Relaxed structures: Fm-3m Co2MnSi(110) on Pnma LaGaO3(100)

2 cells of Co2MnSi(110) on 1 of LaGaO3(100), with [001] along [001]; the film is strained by −1.1% and −1.4% in the plane and +1.4% along its normal. The learned potential PET-MAD placed the film on the substrate, for up to three pairs of terminations. DFT then relaxed up to 6 Å on each side of the interface, with the rest of the substrate held and the rest of the film rigid, and the same atoms of each slab alone.

The interface (24 Co, 14 Ga, 14 La, 12 Mn, 42 O and 12 Si atoms), relaxed in r2SCAN+rVV10:
118
Lattice="5.5103 0 0 0 7.7711 0 0 0 44.8" pbc="T T F"
O 1.032 3.967 7.224
O 1.028 7.688 7.224
La 0.16 1.944 8.071
O 3.164 5.83 8.076
O 2.596 1.939 8.252
Ga 2.615 3.963 8.265
La 0.061 5.83 8.287
Ga 2.613 7.696 8.265
O 4.293 0.219 9.326
O 4.291 3.667 9.322
O 1.589 4.148 9.859
O 1.587 7.505 9.857
La 2.841 1.942 10.78
O 0.347 1.943 10.921
Ga 5.508 3.898 10.94
O 5.153 5.828 10.93
Ga 5.508 7.759 10.94
La 2.749 5.828 11.134
O 4.005 0.286 12.184
O 4.006 3.598 12.184
O 1.233 4.173 12.486
O 1.233 7.484 12.486
La 5.482 1.943 13.59
Ga 2.755 0 13.712
Ga 2.755 3.886 13.712
O 3.137 5.828 13.662
O 2.374 1.943 13.761
La 0.028 5.828 13.834
O 4.277 0.287 14.938
O 4.277 3.599 14.938
O 1.522 4.173 15.231
O 1.522 7.484 15.231
La 2.784 1.943 16.335
O 5.129 5.828 16.407
Ga 0 0 16.457
O 0.382 1.943 16.507
Ga 0 3.886 16.457
La 2.727 5.828 16.579
O 3.988 0.287 17.683
O 3.988 3.599 17.683
O 1.233 4.173 17.977
O 1.233 7.484 17.977
La 5.482 1.943 19.081
Ga 2.755 0 19.203
Ga 2.755 3.886 19.203
O 3.137 5.828 19.153
O 2.374 1.943 19.252
La 0.028 5.828 19.324
O 4.299 0.267 20.394
O 4.299 3.619 20.394
O 1.537 4.147 20.76
O 1.537 7.509 20.76
La 2.768 1.943 21.791
O 5.178 5.828 21.892
O 0.347 1.943 22.004
Ga 5.505 3.89 21.954
Ga 5.505 7.767 21.954
La 2.726 5.828 22.088
O 3.925 0.231 23.061
O 3.925 3.655 23.059
O 1.156 4.124 23.615
O 1.157 7.532 23.616
Ga 2.809 0.041 24.615
O 2.389 1.942 24.614
La 5.495 1.942 24.575
Ga 2.809 3.844 24.615
O 2.973 5.828 24.6
La 5.436 5.828 24.927
O 4.363 0.145 25.689
O 4.364 3.74 25.688
Mn 4.408 0.005 27.577
Mn 4.409 3.871 27.575
Co 2.928 1.938 27.797
Co 2.936 5.823 27.801
Co 0.332 1.938 27.89
Si 1.599 3.895 27.859
Co 0.334 5.824 27.858
Si 1.6 7.752 27.86
Si 4.382 1.937 29.722
Co 3.045 3.878 29.745
Si 4.389 5.823 29.709
Co 3.046 7.767 29.746
Mn 1.651 1.937 29.799
Co 0.222 3.88 29.758
Mn 1.655 5.823 29.794
Co 0.222 7.765 29.759
Co 0.261 1.939 31.745
Co 3.016 1.938 31.747
Si 1.637 3.882 31.733
Mn 4.391 3.881 31.744
Co 0.261 5.824 31.74
Co 3.018 5.824 31.745
Si 1.636 7.766 31.733
Mn 4.391 7.766 31.744
Mn 1.637 1.936 33.725
Si 4.392 1.936 33.725
Co 0.259 3.879 33.725
Co 3.015 3.879 33.725
Mn 1.637 5.822 33.725
Si 4.392 5.822 33.725
Co 0.259 7.764 33.725
Co 3.015 7.764 33.725
Co 0.259 1.936 35.723
Co 3.015 1.936 35.723
Si 1.637 3.879 35.723
Mn 4.392 3.879 35.723
Co 0.259 5.822 35.723
Co 3.015 5.822 35.723
Si 1.637 7.764 35.723
Mn 4.392 7.764 35.723
Mn 1.637 1.936 37.721
Si 4.392 1.936 37.721
Co 0.259 3.879 37.721
Co 3.015 3.879 37.721
Mn 1.637 5.822 37.721
Si 4.392 5.822 37.721
Co 0.259 7.764 37.721
Co 3.015 7.764 37.721

The strained slab of Fm-3m Co2MnSi(110) alone (24 Co, 12 Mn and 12 Si atoms), relaxed in r2SCAN+rVV10:
48
Lattice="5.5103 0 0 0 7.7711 0 0 0 23.04" pbc="T T F"
Mn 4.405 3.877 6.485
Mn 4.405 7.763 6.485
Co 0.347 1.934 6.586
Co 2.953 1.934 6.586
Co 0.347 5.82 6.586
Co 2.953 5.82 6.586
Si 1.65 3.877 6.655
Si 1.65 7.763 6.655
Si 4.405 1.934 8.513
Si 4.405 5.82 8.513
Mn 1.65 1.934 8.57
Co 0.25 3.877 8.562
Co 3.049 3.877 8.562
Mn 1.65 5.82 8.57
Co 0.25 7.763 8.562
Co 3.049 7.763 8.562
Co 0.274 1.934 10.538
Co 3.025 1.934 10.538
Si 1.65 3.877 10.531
Mn 4.405 3.877 10.543
Co 0.274 5.82 10.538
Co 3.025 5.82 10.538
Si 1.65 7.763 10.531
Mn 4.405 7.763 10.543
Mn 1.65 1.934 12.519
Si 4.405 1.934 12.519
Co 0.272 3.877 12.519
Co 3.027 3.877 12.519
Mn 1.65 5.82 12.519
Si 4.405 5.82 12.519
Co 0.272 7.763 12.519
Co 3.027 7.763 12.519
Co 0.272 1.934 14.517
Co 3.027 1.934 14.517
Si 1.65 3.877 14.517
Mn 4.405 3.877 14.517
Co 0.272 5.82 14.517
Co 3.027 5.82 14.517
Si 1.65 7.763 14.517
Mn 4.405 7.763 14.517
Mn 1.65 1.934 16.514
Si 4.405 1.934 16.514
Co 0.272 3.877 16.514
Co 3.027 3.877 16.514
Mn 1.65 5.82 16.514
Si 4.405 5.82 16.514
Co 0.272 7.763 16.514
Co 3.027 7.763 16.514

The interface (24 Co, 14 Ga, 14 La, 12 Mn, 42 O and 12 Si atoms), relaxed in r2SCAN+rVV10:
118
Lattice="5.5103 0 0 0 7.7711 0 0 0 44.8" pbc="T T F"
O 4.745 7.749 7.232
O 1.026 3.901 7.278
O 2.537 1.768 8.185
O 2.949 5.832 8.224
Ga 3.117 7.728 8.214
La 0.128 1.846 8.26
Ga 2.582 3.889 8.298
La 0.034 5.755 8.314
O 4.255 3.638 9.243
O 1.3 7.517 9.614
O 4.018 0.18 9.836
O 1.591 4.049 9.926
La 2.779 1.924 10.92
O 0.307 1.94 11.011
Ga 0.008 3.883 11.04
O 5.134 5.769 10.957
Ga 5.49 7.729 11.029
La 2.716 5.895 11.073
O 3.98 3.593 12.212
O 4.046 0.281 12.36
O 1.233 4.173 12.54
O 1.233 7.484 12.54
La 5.482 1.943 13.644
O 3.137 5.828 13.716
Ga 2.755 0 13.766
O 2.374 1.943 13.816
Ga 2.755 3.886 13.766
La 0.028 5.828 13.888
O 4.277 0.287 14.992
O 4.277 3.599 14.992
O 1.522 4.173 15.285
O 1.522 7.484 15.285
La 2.784 1.943 16.39
Ga 0 0 16.511
Ga 0 3.886 16.511
O 5.129 5.828 16.462
O 0.382 1.943 16.561
La 2.727 5.828 16.633
O 3.988 0.287 17.737
O 3.988 3.599 17.737
O 1.233 4.173 18.031
O 1.233 7.484 18.031
La 5.482 1.943 19.135
O 3.137 5.828 19.207
Ga 2.755 0 19.257
O 2.374 1.943 19.306
Ga 2.755 3.886 19.257
La 0.028 5.828 19.378
O 4.341 3.639 20.397
O 4.2 0.264 20.581
O 1.468 7.503 20.723
O 1.564 4.162 20.812
La 2.77 1.915 21.919
Ga 0.039 0.023 22.015
O 0.34 1.959 22.011
Ga 5.504 3.89 21.957
O 5.199 5.854 21.976
La 2.734 5.875 22.105
O 3.889 3.717 23.011
O 4.19 0.202 23.454
O 1.399 7.587 23.465
O 1.14 4.129 23.6
O 2.433 2.013 24.547
La 0.038 1.972 24.615
Ga 2.812 3.886 24.622
O 2.942 5.82 24.644
La 5.441 5.867 24.703
Ga 2.799 0.076 24.876
O 4.458 3.806 25.542
O 0.469 0.027 26.262
Mn 4.411 3.805 27.398
Mn 4.269 7.705 27.389
Co 2.903 1.877 27.562
Si 1.533 3.811 27.647
Co 2.894 5.721 27.561
Si 1.634 7.685 27.648
Co 0.26 1.853 27.67
Co 0.243 5.755 27.686
Si 4.346 1.872 29.517
Co 3.004 3.805 29.541
Si 4.338 5.742 29.527
Co 0.196 7.69 29.529
Co 3.01 7.691 29.547
Mn 1.613 1.863 29.568
Co 0.188 3.807 29.577
Mn 1.613 5.747 29.574
Co 0.225 1.865 31.533
Co 2.979 1.863 31.533
Si 1.602 3.806 31.527
Mn 4.35 3.805 31.537
Co 0.224 5.748 31.536
Co 2.979 5.75 31.536
Si 1.596 7.692 31.519
Mn 4.361 7.692 31.533
Mn 1.601 1.864 33.514
Si 4.356 1.864 33.514
Co 0.223 3.807 33.514
Co 2.978 3.807 33.514
Mn 1.601 5.75 33.514
Si 4.356 5.75 33.514
Co 0.223 7.692 33.514
Co 2.978 7.692 33.514
Co 0.223 1.864 35.511
Co 2.978 1.864 35.511
Si 1.601 3.807 35.511
Mn 4.356 3.807 35.511
Co 0.223 5.75 35.511
Co 2.978 5.75 35.511
Si 1.601 7.692 35.511
Mn 4.356 7.692 35.511
Mn 1.601 1.864 37.509
Si 4.356 1.864 37.509
Co 0.223 3.807 37.509
Co 2.978 3.807 37.509
Mn 1.601 5.75 37.509
Si 4.356 5.75 37.509
Co 0.223 7.692 37.509
Co 2.978 7.692 37.509
